Relaxed structures from a DFT study of P on Si's site at the C core of the basal 30° Shockley partial in SiC (P63mc)

They can include metastable forms and reference structures, such as a clean host or a free molecule. Learned potentials proposed many of the starting structures, and made any amorphous part.

The defect in the dipole's cell (C448PSi447, charge -1), relaxed in r2SCAN:
896
Lattice="19.1785 -20.1684 -0.681 18.2296 20.1684 0.7312 0 0 12.3107" pbc="T T T"
Si 20.817 -2.199 0.13
C 15.392 -0.332 0.067
Si 11.787 0.257 0.113
C 17.265 -17.957 0.193
Si 20.833 -17.333 0.196
C 20.897 -5.353 0.24
Si 19.104 -4.728 0.226
C 19.053 -2.834 0.154
C 24.432 -2.8 0.183
Si 15.475 -2.217 0.18
Si 26.208 -2.137 0.196
C 15.549 -15.434 0.286
C 20.884 -15.441 0.25
Si 19.111 -14.809 0.26
C 19.139 -12.913 0.291
C 24.497 -12.923 0.315
Si 15.583 -12.286 0.323
Si 20.924 -12.29 0.291
C 15.591 -10.402 0.322
C 20.931 -10.397 0.302
Si 17.368 -9.77 0.301
Si 22.714 -9.763 0.323
C 17.36 -7.878 0.282
C 22.706 -7.861 0.317
Si 15.58 -7.256 0.297
Si 20.918 -7.244 0.283
C 15.558 -5.373 0.266
Si 13.774 -4.748 0.306
Si 24.473 -4.697 0.277
C 13.718 -2.86 0.254
C 13.804 -12.903 0.363
C 10.257 -10.388 0.426
C 26.287 -10.404 0.385
Si 12.036 -9.769 0.374
C 12.034 -7.887 0.354
Si 10.257 -7.268 0.413
Si 26.285 -7.213 0.392
C 10.257 -5.393 0.419
C 26.281 -5.3 0.358
Si 28.07 -9.772 0.451
C 28.066 -7.857 0.477
Si 8.485 -4.764 0.508
Si 29.895 -4.701 0.544
Si 10.229 -2.237 0.463
C 10.239 -0.464 0.537
C 31.672 -5.352 0.597
C 8.482 -2.898 0.569
C 29.939 -2.802 0.604
C 3.227 -2.841 0.665
Si 5.011 -2.213 0.652
Si 31.752 -2.193 0.69
C 5.08 -0.322 0.745
Si 8.657 0.259 0.736
C 31.877 -0.297 0.837
Si 3.33 0.313 0.774
Si 35.417 0.321 0.839
Si 30.14 0.344 0.91
C 3.421 2.204 0.875
Si 7.04 2.796 0.947
C 8.812 2.145 1.012
C 30.2 2.243 1.025
Si 33.736 2.846 0.962
C 7.078 4.695 1
Si 5.299 5.341 0.967
Si 7.111 7.857 1.041
Si 28.478 2.973 1.142
Si 10.694 5.286 1.122
Si 32.015 5.376 1.069
C 10.689 7.208 1.124
C 28.489 4.828 1.163
Si 26.709 5.423 1.24
C 26.708 7.3 1.231
Si 12.471 7.847 1.205
Si 28.487 7.908 1.172
C 12.464 9.751 1.216
Si 24.928 10.407 1.227
C 24.932 12.289 1.221
Si 12.472 12.92 1.248
C 24.999 2.253 1.314
Si 12.519 2.771 1.347
C 12.498 4.679 1.257
C 23.183 4.755 1.321
Si 16.075 5.346 1.325
Si 21.404 5.374 1.341
C 16.053 7.245 1.282
C 21.385 7.267 1.308
Si 17.827 7.875 1.303
Si 23.154 7.9 1.284
C 17.818 9.765 1.292
C 23.151 9.78 1.266
Si 14.248 10.387 1.261
Si 19.597 10.4 1.292
C 14.253 12.289 1.282
C 19.604 12.294 1.3
Si 17.828 12.915 1.309
Si 23.162 12.916 1.269
C 17.853 14.805 1.341
C 23.179 14.798 1.3
Si 16.081 15.438 1.34
Si 21.415 15.436 1.338
Si 25.073 0.353 1.435
C 14.349 2.186 1.42
C 19.709 2.216 1.425
Si 17.917 2.835 1.423
Si 23.223 2.866 1.37
C 17.866 4.726 1.355
C 16.13 17.333 1.401
Si 17.922 17.964 1.419
C 23.344 -0.297 1.524
Si 19.806 0.32 1.529
C 17.996 19.859 1.498
C 18.06 -0.321 1.566
Si 14.484 0.289 1.602
C 19.926 -17.958 1.721
Si 18.164 -17.329 1.74
C 16.388 -2.847 1.721
C 21.731 -2.823 1.692
Si 18.145 -2.209 1.678
Si 23.501 -2.181 1.687
C 12.754 -0.36 1.697
C 18.211 -15.439 1.794
Si 16.444 -14.805 1.824
Si 21.788 -14.813 1.799
C 21.815 -12.913 1.829
Si 18.25 -12.289 1.834
C 18.259 -10.401 1.838
Si 20.038 -9.767 1.838
C 14.7 -7.887 1.845
C 20.03 -7.871 1.823
Si 18.247 -7.252 1.814
C 18.225 -5.365 1.776
C 23.582 -5.335 1.818
Si 16.439 -4.738 1.787
Si 21.782 -4.718 1.773
C 27.206 -2.722 1.816
Si 12.842 -2.232 1.811
C 16.469 -12.912 1.854
Si 12.923 -12.273 1.913
Si 23.604 -12.294 1.852
C 12.927 -10.397 1.904
C 23.608 -10.395 1.869
Si 14.704 -9.772 1.866
Si 25.393 -9.762 1.914
C 25.388 -7.848 1.92
Si 12.921 -7.27 1.882
Si 23.597 -7.231 1.86
C 12.91 -5.397 1.865
Si 27.191 -4.656 1.903
Si 9.365 -9.768 1.973
C 9.365 -7.892 1.958
Si 7.592 -7.268 2.023
Si 28.965 -7.226 2.034
C 7.598 -5.398 2.049
Si 11.135 -4.774 1.956
C 11.108 -2.903 1.982
C 28.975 -5.319 2.051
Si 5.839 -4.743 2.11
Si 7.646 -2.236 2.14
Si 29.051 -2.16 2.144
Si 32.581 -4.724 2.16
C 5.864 -2.855 2.175
C 32.63 -2.826 2.228
Si 2.351 -2.206 2.217
Si 34.43 -2.202 2.267
C 2.417 -0.311 2.294
C 7.724 -0.35 2.263
Si 0.665 0.319 2.317
Si 5.983 0.295 2.307
Si 27.634 0.551 2.347
C 34.516 -0.306 2.366
Si 32.759 0.329 2.403
Si 4.334 2.825 2.435
C 29.272 -0.293 2.455
C 6.103 2.186 2.453
C 32.841 2.22 2.496
C 4.385 4.719 2.49
Si 9.771 2.72 2.618
Si 31.09 2.862 2.566
C 9.788 4.646 2.631
C 31.123 4.751 2.614
Si 7.998 5.307 2.562
C 8.006 7.222 2.587
C 27.619 2.37 2.705
Si 29.368 5.42 2.694
C 29.375 7.297 2.703
Si 9.792 7.844 2.653
C 9.787 9.753 2.68
Si 11.569 10.389 2.745
Si 25.851 2.919 2.824
C 25.827 4.793 2.797
Si 13.393 5.322 2.796
Si 24.054 5.399 2.844
C 13.375 7.228 2.759
C 18.722 7.256 2.849
C 24.043 7.285 2.82
Si 15.153 7.862 2.809
Si 20.493 7.886 2.845
Si 25.817 7.908 2.776
C 15.144 9.758 2.806
C 20.487 9.772 2.829
C 25.816 9.782 2.758
Si 16.925 10.393 2.829
Si 22.263 10.407 2.809
C 11.569 12.299 2.772
C 16.932 12.291 2.843
C 22.27 12.295 2.811
Si 15.152 12.914 2.831
Si 20.497 12.918 2.84
C 11.601 2.127 2.885
C 22.359 2.231 2.928
Si 15.24 2.82 2.944
Si 20.578 2.848 2.949
C 15.193 4.713 2.865
C 20.528 4.737 2.891
Si 18.745 5.36 2.887
C 15.178 14.807 2.863
C 20.519 14.804 2.871
Si 18.751 15.437 2.889
C 18.795 17.331 2.946
C 26.054 -0.247 2.989
Si 22.447 0.336 3.043
C 17.045 2.207 2.973
C 15.436 -0.335 3.134
C 20.703 -0.311 3.088
Si 17.165 0.311 3.089
C 19.051 -2.834 3.232
Si 20.814 -2.199 3.209
Si 11.771 0.23 3.234
C 17.265 -17.956 3.269
Si 20.829 -17.331 3.275
C 20.881 -15.44 3.328
Si 19.11 -14.808 3.338
C 15.57 -5.381 3.344
C 20.897 -5.354 3.319
Si 19.104 -4.728 3.304
C 13.76 -2.877 3.332
C 24.448 -2.787 3.26
Si 15.5 -2.221 3.256
Si 26.236 -2.118 3.279
C 15.549 -15.434 3.362
C 13.804 -12.903 3.441
C 19.138 -12.912 3.369
C 24.497 -12.923 3.393
Si 15.584 -12.288 3.401
Si 20.923 -12.289 3.369
C 15.593 -10.406 3.399
C 20.931 -10.398 3.38
Si 17.369 -9.772 3.378
Si 22.713 -9.764 3.402
C 12.035 -7.897 3.432
C 17.365 -7.881 3.359
C 22.705 -7.862 3.395
Si 15.586 -7.263 3.374
Si 20.918 -7.244 3.361
C 26.283 -5.3 3.434
Si 13.79 -4.761 3.381
Si 24.479 -4.69 3.354
C 10.256 -10.388 3.504
C 26.287 -10.404 3.463
Si 12.037 -9.774 3.451
Si 28.071 -9.771 3.529
Si 10.253 -7.288 3.488
Si 26.285 -7.213 3.469
C 10.249 -5.427 3.497
C 28.067 -7.857 3.554
Si 8.48 -4.785 3.586
Si 29.893 -4.702 3.626
Si 10.238 -2.321 3.594
C 31.672 -5.352 3.675
C 8.475 -2.915 3.653
C 3.213 -2.843 3.744
C 29.935 -2.804 3.694
Si 4.992 -2.215 3.729
Si 31.747 -2.188 3.775
C 5.049 -0.322 3.816
Si 3.311 0.315 3.847
C 31.857 -0.294 3.934
Si 8.577 0.255 3.859
Si 35.418 0.321 3.916
Si 30.1 0.352 4.006
C 3.415 2.206 3.953
Si 7.03 2.799 4.028
Si 33.736 2.846 4.039
Si 5.297 5.342 4.045
C 8.806 2.136 4.092
C 30.203 2.241 4.109
C 7.078 4.696 4.079
Si 32.016 5.375 4.146
Si 7.111 7.857 4.12
C 10.211 -0.514 4.153
Si 28.473 2.929 4.228
C 28.484 4.804 4.244
Si 10.698 5.29 4.197
C 10.69 7.21 4.202
Si 28.486 7.909 4.249
C 12.502 4.682 4.325
Si 26.711 5.417 4.318
C 26.708 7.297 4.309
Si 12.472 7.848 4.282
C 12.465 9.752 4.293
C 23.15 9.779 4.343
Si 14.248 10.387 4.339
Si 24.927 10.405 4.305
C 24.93 12.285 4.301
Si 12.472 12.92 4.326
Si 23.16 12.914 4.347
C 24.998 2.263 4.389
Si 12.533 2.781 4.411
Si 23.224 2.867 4.445
C 17.867 4.726 4.434
C 23.182 4.755 4.398
Si 16.075 5.346 4.402
Si 21.404 5.374 4.418
C 16.053 7.245 4.36
C 21.384 7.267 4.386
Si 17.827 7.875 4.381
Si 23.153 7.9 4.361
C 17.818 9.765 4.37
Si 19.597 10.4 4.37
C 14.253 12.29 4.36
C 19.604 12.294 4.378
Si 17.828 12.915 4.387
C 17.853 14.805 4.418
C 23.174 14.794 4.378
Si 16.081 15.437 4.417
Si 21.411 15.434 4.416
Si 25.113 0.37 4.496
C 14.361 2.188 4.487
C 19.71 2.216 4.504
Si 17.919 2.835 4.502
C 16.131 17.333 4.478
Si 17.922 17.964 4.496
C 23.364 -0.288 4.585
Si 14.537 0.291 4.646
Si 19.806 0.321 4.612
C 17.996 19.859 4.574
C 12.845 -0.371 4.718
C 18.061 -0.32 4.652
C 19.924 -17.958 4.8
Si 18.162 -17.328 4.818
Si 21.784 -4.716 4.85
C 16.394 -2.847 4.807
C 21.734 -2.82 4.767
Si 18.149 -2.208 4.761
Si 23.505 -2.174 4.76
C 18.211 -15.438 4.872
Si 16.443 -14.805 4.902
Si 21.787 -14.811 4.878
C 16.468 -12.912 4.932
C 21.814 -12.913 4.907
Si 18.25 -12.289 4.912
Si 23.605 -12.295 4.93
C 18.259 -10.402 4.917
C 23.609 -10.396 4.948
Si 14.708 -9.778 4.943
Si 20.038 -9.768 4.916
C 14.708 -7.896 4.923
C 20.031 -7.872 4.902
Si 18.248 -7.253 4.893
Si 23.598 -7.231 4.937
C 12.931 -5.425 4.94
C 18.227 -5.366 4.856
C 23.583 -5.335 4.893
Si 16.442 -4.739 4.867
C 27.197 -2.732 4.897
Si 12.876 -2.26 4.87
Si 12.923 -12.274 4.99
C 12.929 -10.398 4.983
Si 25.394 -9.762 4.992
C 9.364 -7.896 5.041
C 25.388 -7.848 4.998
Si 12.931 -7.288 4.958
Si 11.157 -4.838 5.018
Si 27.188 -4.659 4.982
C 11.169 -3.012 5.034
Si 9.364 -9.771 5.053
Si 7.59 -7.272 5.103
Si 28.965 -7.228 5.112
C 7.593 -5.401 5.13
C 28.973 -5.323 5.13
Si 5.831 -4.75 5.187
Si 32.583 -4.725 5.237
Si 7.607 -2.241 5.206
Si 29.021 -2.149 5.223
C 5.844 -2.866 5.25
C 32.635 -2.829 5.304
Si 2.348 -2.206 5.298
Si 34.433 -2.202 5.344
C 7.611 -0.355 5.325
C 2.413 -0.312 5.375
C 34.524 -0.306 5.442
Si 0.661 0.319 5.396
Si 5.922 0.301 5.383
C 29.16 -0.263 5.516
Si 32.771 0.33 5.472
C 6.093 2.188 5.532
Si 4.328 2.831 5.514
C 32.845 2.221 5.574
Si 31.094 2.864 5.64
C 4.383 4.722 5.568
Si 8.002 5.304 5.639
Si 9.796 2.726 5.689
C 9.796 4.647 5.704
C 31.124 4.752 5.691
C 8.007 7.22 5.664
Si 9.793 7.844 5.731
C 27.59 2.373 5.778
Si 29.37 5.422 5.763
C 13.374 7.227 5.837
C 29.376 7.298 5.777
C 9.787 9.753 5.757
C 25.815 9.78 5.836
Si 11.569 10.389 5.823
C 11.569 12.298 5.85
C 10.245 -0.517 5.913
C 11.641 2.149 5.947
Si 25.836 2.93 5.899
C 15.191 4.712 5.943
C 25.821 4.799 5.877
Si 13.392 5.32 5.875
Si 24.05 5.402 5.921
C 18.722 7.256 5.927
C 24.041 7.286 5.898
Si 15.153 7.862 5.887
Si 20.493 7.886 5.923
Si 25.816 7.907 5.854
C 15.144 9.757 5.884
C 20.487 9.772 5.907
Si 16.925 10.393 5.906
Si 22.263 10.406 5.887
C 16.932 12.29 5.921
C 22.269 12.294 5.89
Si 15.153 12.913 5.909
Si 20.497 12.917 5.918
C 15.179 14.806 5.94
C 25.948 -0.284 6.045
C 22.362 2.231 6.006
Si 15.238 2.819 6.022
Si 20.579 2.848 6.028
C 20.529 4.737 5.969
Si 18.745 5.36 5.966
C 20.517 14.803 5.95
Si 18.75 15.437 5.968
C 18.793 17.331 6.027
Si 22.459 0.336 6.113
Si 27.589 0.555 6.141
C 17.042 2.206 6.051
C 15.419 -0.333 6.221
C 20.712 -0.311 6.166
Si 11.88 0.256 6.175
Si 17.157 0.31 6.175
C 17.264 -17.956 6.349
C 19.056 -2.834 6.313
C 24.432 -2.8 6.339
Si 15.497 -2.219 6.34
Si 20.819 -2.198 6.287
Si 20.829 -17.331 6.353
C 15.549 -15.434 6.441
C 20.882 -15.44 6.406
Si 19.11 -14.808 6.416
C 19.138 -12.912 6.447
Si 20.924 -12.289 6.448
C 17.364 -7.881 6.438
Si 20.919 -7.244 6.439
C 15.569 -5.379 6.423
C 20.898 -5.353 6.396
Si 19.106 -4.728 6.383
Si 24.473 -4.697 6.433
C 13.749 -2.874 6.42
Si 26.208 -2.137 6.351
C 13.804 -12.903 6.52
C 24.5 -12.927 6.47
Si 15.583 -12.288 6.48
C 15.593 -10.405 6.479
C 20.931 -10.398 6.458
C 26.287 -10.405 6.54
Si 12.037 -9.775 6.53
Si 17.369 -9.772 6.457
Si 22.714 -9.764 6.48
C 12.035 -7.896 6.51
C 22.706 -7.861 6.473
Si 15.585 -7.262 6.451
Si 26.285 -7.213 6.547
C 26.28 -5.3 6.514
Si 13.788 -4.761 6.459
Si 10.253 -2.309 6.505
C 10.256 -10.39 6.583
Si 28.071 -9.772 6.607
C 28.066 -7.857 6.632
Si 10.253 -7.288 6.57
C 10.252 -5.422 6.575
Si 8.484 -4.777 6.654
Si 29.895 -4.7 6.699
C 8.49 -2.9 6.701
C 31.673 -5.352 6.752
C 3.216 -2.844 6.826
C 29.939 -2.802 6.759
Si 4.995 -2.216 6.812
Si 31.752 -2.192 6.846
Si 8.668 0.232 6.795
C 5.037 -0.325 6.903
Si 3.305 0.315 6.932
C 31.877 -0.297 6.993
Si 35.416 0.321 6.996
C 3.414 2.206 7.032
Si 30.14 0.344 7.066
Si 7.049 2.779 7.1
Si 33.736 2.846 7.118
Si 5.303 5.335 7.122
C 8.845 2.109 7.153
C 30.2 2.243 7.181
C 7.088 4.682 7.154
Si 32.015 5.375 7.225
Si 7.112 7.856 7.197
Si 28.479 2.973 7.297
C 28.489 4.828 7.318
Si 10.698 5.289 7.278
C 10.69 7.209 7.28
Si 28.486 7.906 7.328
C 12.5 4.683 7.408
Si 26.709 5.422 7.395
C 16.052 7.245 7.438
C 26.707 7.299 7.387
Si 12.472 7.847 7.36
Si 23.153 7.9 7.439
C 12.465 9.751 7.371
C 17.818 9.765 7.448
C 23.15 9.779 7.422
Si 14.248 10.387 7.417
Si 19.597 10.4 7.448
Si 24.927 10.404 7.384
C 14.253 12.289 7.437
C 24.93 12.285 7.381
Si 12.472 12.92 7.404
Si 23.16 12.913 7.427
C 24.999 2.254 7.47
Si 12.529 2.783 7.497
Si 23.223 2.866 7.526
C 17.866 4.726 7.512
C 23.182 4.755 7.477
Si 16.074 5.346 7.481
Si 21.404 5.374 7.497
C 21.384 7.266 7.464
Si 17.827 7.875 7.459
C 19.604 12.293 7.456
Si 17.828 12.915 7.465
C 17.852 14.805 7.497
C 23.175 14.794 7.459
Si 16.081 15.437 7.496
Si 21.411 15.433 7.495
Si 25.074 0.353 7.591
C 14.351 2.189 7.567
C 19.708 2.216 7.582
Si 17.916 2.835 7.58
C 16.129 17.333 7.558
Si 17.92 17.964 7.576
C 18.058 -0.32 7.73
C 23.345 -0.297 7.681
Si 14.483 0.294 7.726
Si 19.805 0.321 7.689
C 17.994 19.86 7.656
C 21.732 -2.823 7.849
Si 18.149 -2.208 7.839
Si 23.501 -2.181 7.843
C 12.739 -0.356 7.783
C 19.924 -17.958 7.878
Si 18.163 -17.328 7.896
C 18.211 -15.438 7.95
C 18.226 -5.364 7.934
Si 16.44 -4.736 7.945
Si 21.782 -4.718 7.929
C 16.394 -2.845 7.885
Si 12.85 -2.231 7.947
Si 16.444 -14.804 7.98
Si 21.79 -14.814 7.954
C 16.468 -12.912 8.011
C 21.816 -12.915 7.985
Si 18.25 -12.289 7.99
Si 23.607 -12.297 8.007
C 18.259 -10.401 7.995
C 23.609 -10.398 8.025
Si 14.704 -9.772 8.021
Si 20.038 -9.767 7.994
C 14.7 -7.885 8
C 20.03 -7.871 7.979
Si 12.921 -7.271 8.036
Si 18.247 -7.252 7.971
Si 23.598 -7.231 8.016
C 12.91 -5.394 8.018
C 23.582 -5.335 7.974
C 27.206 -2.722 7.971
Si 12.923 -12.273 8.069
C 12.928 -10.397 8.062
Si 9.365 -9.77 8.131
Si 25.394 -9.763 8.07
C 9.364 -7.895 8.12
C 25.388 -7.849 8.075
Si 11.133 -4.791 8.091
Si 27.191 -4.656 8.059
C 11.087 -2.896 8.117
Si 7.592 -7.268 8.18
Si 28.965 -7.227 8.189
C 7.601 -5.391 8.205
C 28.975 -5.319 8.206
Si 5.839 -4.745 8.264
Si 32.581 -4.724 8.316
C 5.877 -2.858 8.328
Si 7.651 -2.224 8.263
Si 29.051 -2.16 8.299
C 32.63 -2.826 8.384
Si 2.349 -2.206 8.377
Si 34.429 -2.201 8.424
C 7.714 -0.349 8.352
Si 5.978 0.294 8.433
C 2.412 -0.312 8.457
C 34.515 -0.306 8.523
Si 0.662 0.319 8.477
Si 27.635 0.551 8.502
C 29.273 -0.293 8.61
Si 32.759 0.329 8.559
C 6.11 2.181 8.604
Si 4.339 2.824 8.589
C 4.389 4.716 8.645
C 32.841 2.219 8.652
Si 31.09 2.862 8.722
Si 8.004 5.3 8.717
C 8.007 7.218 8.741
Si 9.793 2.712 8.771
C 9.793 4.64 8.781
C 31.123 4.751 8.77
Si 29.368 5.42 8.849
Si 9.793 7.843 8.809
C 9.787 9.753 8.835
C 27.619 2.37 8.86
C 13.374 7.228 8.915
C 29.375 7.297 8.859
Si 25.817 7.907 8.932
C 25.816 9.781 8.915
Si 11.569 10.388 8.901
C 11.569 12.298 8.927
C 11.622 2.139 9.031
Si 25.851 2.919 8.979
C 15.19 4.711 9.021
C 20.528 4.737 9.047
C 25.827 4.793 8.953
Si 13.391 5.322 8.954
Si 18.744 5.36 9.044
Si 24.054 5.399 8.999
C 18.721 7.256 9.004
C 24.043 7.284 8.976
Si 15.152 7.862 8.965
Si 20.493 7.886 9.001
C 15.144 9.757 8.962
C 20.486 9.772 8.985
Si 16.925 10.393 8.984
Si 22.263 10.406 8.966
C 16.932 12.291 8.998
C 22.269 12.294 8.969
Si 15.152 12.913 8.986
Si 20.496 12.917 8.996
C 15.177 14.807 9.019
C 20.517 14.803 9.029
Si 18.75 15.437 9.046
C 26.055 -0.247 9.145
C 17.037 2.206 9.129
C 22.357 2.231 9.084
Si 15.234 2.818 9.103
Si 20.576 2.848 9.106
C 18.794 17.33 9.105
C 20.702 -0.311 9.246
Si 17.14 0.31 9.247
Si 22.446 0.336 9.2
C 15.391 -0.33 9.291
Si 11.8 0.243 9.305
C 17.265 -17.956 9.426
Si 20.833 -17.333 9.429
C 19.051 -2.834 9.391
C 24.449 -2.787 9.416
Si 15.487 -2.215 9.412
Si 20.814 -2.198 9.366
Si 26.236 -2.118 9.435
C 15.549 -15.434 9.518
C 20.884 -15.441 9.483
Si 19.111 -14.809 9.493
C 19.139 -12.913 9.524
C 24.5 -12.927 9.548
Si 20.924 -12.29 9.525
C 20.931 -10.398 9.536
Si 17.368 -9.77 9.534
C 17.361 -7.878 9.515
Si 15.581 -7.257 9.529
Si 20.918 -7.244 9.517
C 15.561 -5.373 9.499
C 20.896 -5.353 9.475
Si 13.78 -4.746 9.537
Si 19.104 -4.728 9.461
Si 24.479 -4.69 9.51
C 13.738 -2.857 9.486
C 10.212 -0.56 9.49
C 13.805 -12.903 9.597
Si 15.583 -12.286 9.557
C 15.591 -10.402 9.556
C 26.287 -10.405 9.618
Si 12.037 -9.77 9.607
Si 22.714 -9.764 9.557
C 12.034 -7.889 9.587
C 22.705 -7.863 9.55
Si 10.256 -7.28 9.644
Si 26.285 -7.213 9.624
C 10.255 -5.409 9.646
C 26.283 -5.3 9.589
P 10.238 -2.25 9.631
C 10.257 -10.386 9.661
Si 28.071 -9.772 9.684
C 28.067 -7.857 9.709
Si 8.495 -4.777 9.734
C 31.672 -5.352 9.831
Si 29.893 -4.702 9.781
C 8.544 -2.882 9.777
C 29.935 -2.804 9.849
C 3.225 -2.841 9.899
Si 5.008 -2.212 9.883
Si 31.747 -2.188 9.931
Si 8.655 0.226 9.946
C 5.074 -0.322 9.966
Si 3.326 0.313 10.002
C 31.857 -0.294 10.089
Si 35.419 0.321 10.073
C 3.421 2.204 10.107
Si 30.1 0.352 10.161
C 8.837 2.111 10.237
Si 7.05 2.781 10.179
Si 33.736 2.846 10.195
C 7.087 4.683 10.232
Si 5.304 5.335 10.2
C 30.202 2.241 10.265
Si 32.016 5.376 10.302
Si 7.112 7.855 10.275
Si 28.473 2.929 10.384
C 28.485 4.804 10.4
Si 10.696 5.286 10.355
C 10.689 7.208 10.357
Si 12.471 7.846 10.438
Si 28.486 7.91 10.406
C 12.464 9.751 10.449
C 24.998 2.263 10.544
C 12.499 4.682 10.484
Si 26.711 5.418 10.473
C 16.052 7.244 10.516
C 21.385 7.267 10.541
C 26.709 7.297 10.464
Si 17.826 7.875 10.536
Si 23.154 7.9 10.516
C 17.818 9.765 10.525
C 23.151 9.78 10.499
Si 14.247 10.386 10.494
Si 19.596 10.4 10.526
Si 24.928 10.406 10.461
C 14.253 12.289 10.515
C 19.604 12.293 10.534
C 24.932 12.288 10.457
Si 12.472 12.92 10.481
Si 17.828 12.915 10.543
Si 23.161 12.915 10.503
C 23.178 14.797 10.534
C 14.35 2.191 10.648
Si 12.524 2.78 10.578
Si 23.224 2.867 10.6
C 17.865 4.725 10.59
C 23.182 4.756 10.553
Si 16.073 5.345 10.559
Si 21.404 5.375 10.573
C 17.853 14.805 10.575
Si 16.081 15.437 10.573
Si 21.414 15.436 10.571
C 16.131 17.333 10.634
C 23.364 -0.288 10.74
Si 25.113 0.37 10.652
C 19.705 2.216 10.66
Si 17.913 2.834 10.658
Si 17.921 17.964 10.653
C 17.996 19.859 10.734
C 18.045 -0.32 10.805
Si 14.477 0.296 10.818
Si 19.797 0.32 10.766
C 21.735 -2.82 10.923
Si 18.141 -2.208 10.916
Si 23.506 -2.174 10.915
C 12.751 -0.343 10.889
C 19.928 -17.959 10.955
Si 18.164 -17.329 10.973
C 18.212 -15.439 11.027
Si 21.79 -14.813 11.032
Si 18.245 -7.251 11.048
C 18.222 -5.363 11.011
C 23.583 -5.335 11.048
Si 16.435 -4.734 11.023
Si 21.784 -4.716 11.005
C 16.382 -2.842 10.96
Si 12.84 -2.217 11.02
Si 16.444 -14.805 11.057
C 16.468 -12.912 11.088
C 21.816 -12.914 11.062
Si 12.923 -12.272 11.146
Si 18.25 -12.289 11.068
Si 23.606 -12.295 11.085
C 12.927 -10.395 11.139
C 18.258 -10.401 11.072
C 23.609 -10.396 11.102
Si 14.703 -9.77 11.099
Si 20.037 -9.767 11.071
Si 25.394 -9.762 11.147
C 14.698 -7.883 11.078
C 20.029 -7.871 11.057
Si 12.919 -7.266 11.114
Si 23.598 -7.231 11.092
C 12.906 -5.389 11.095
Si 27.188 -4.659 11.137
C 11.084 -2.893 11.12
C 27.197 -2.732 11.052
Si 9.366 -9.764 11.209
C 9.367 -7.885 11.196
C 25.388 -7.848 11.153
Si 11.13 -4.774 11.166
Si 7.593 -7.263 11.256
Si 28.965 -7.228 11.267
C 7.604 -5.386 11.278
C 28.973 -5.323 11.285
Si 5.841 -4.742 11.34
Si 32.582 -4.725 11.392
C 5.877 -2.857 11.394
Si 7.65 -2.217 11.378
Si 29.021 -2.149 11.378
C 32.635 -2.829 11.459
Si 2.356 -2.205 11.452
Si 34.432 -2.202 11.5
C 2.428 -0.311 11.531
C 7.697 -0.345 11.469
Si 5.979 0.298 11.524
C 34.523 -0.307 11.598
Si 0.67 0.318 11.552
Si 32.771 0.33 11.627
C 29.16 -0.263 11.671
C 6.106 2.186 11.683
C 32.845 2.221 11.729
Si 4.338 2.825 11.666
C 4.387 4.718 11.723
Si 31.094 2.864 11.796
C 31.124 4.752 11.846
Si 8.002 5.303 11.795
C 8.006 7.22 11.819
C 27.59 2.374 11.933
Si 9.788 2.713 11.855
C 9.791 4.644 11.86
Si 29.37 5.423 11.918
C 29.376 7.299 11.933
Si 9.792 7.843 11.887
C 9.786 9.753 11.913
C 25.821 4.8 12.032
Si 13.388 5.317 12.033
C 13.373 7.225 11.993
Si 15.152 7.861 12.043
Si 25.817 7.909 12.009
C 15.143 9.757 12.039
C 25.817 9.783 11.991
Si 11.569 10.388 11.978
Si 22.263 10.407 12.043
C 11.569 12.298 12.005
C 22.27 12.295 12.045
C 11.624 2.154 12.112
Si 25.836 2.93 12.054
C 15.189 4.711 12.1
C 20.529 4.737 12.124
Si 18.745 5.36 12.12
Si 24.05 5.403 12.077
C 18.722 7.256 12.082
C 24.042 7.287 12.053
Si 20.494 7.886 12.078
C 20.487 9.772 12.063
Si 16.924 10.393 12.062
C 16.932 12.29 12.076
Si 15.153 12.913 12.064
Si 20.497 12.918 12.073
C 15.178 14.806 12.096
C 20.519 14.804 12.105
Si 18.752 15.438 12.123
C 25.948 -0.285 12.2
C 17.036 2.205 12.208
C 22.361 2.231 12.16
Si 15.231 2.817 12.183
Si 20.578 2.847 12.182
C 18.798 17.332 12.181
C 20.71 -0.311 12.317
Si 17.139 0.309 12.329
Si 22.458 0.336 12.266
Si 27.589 0.555 12.296
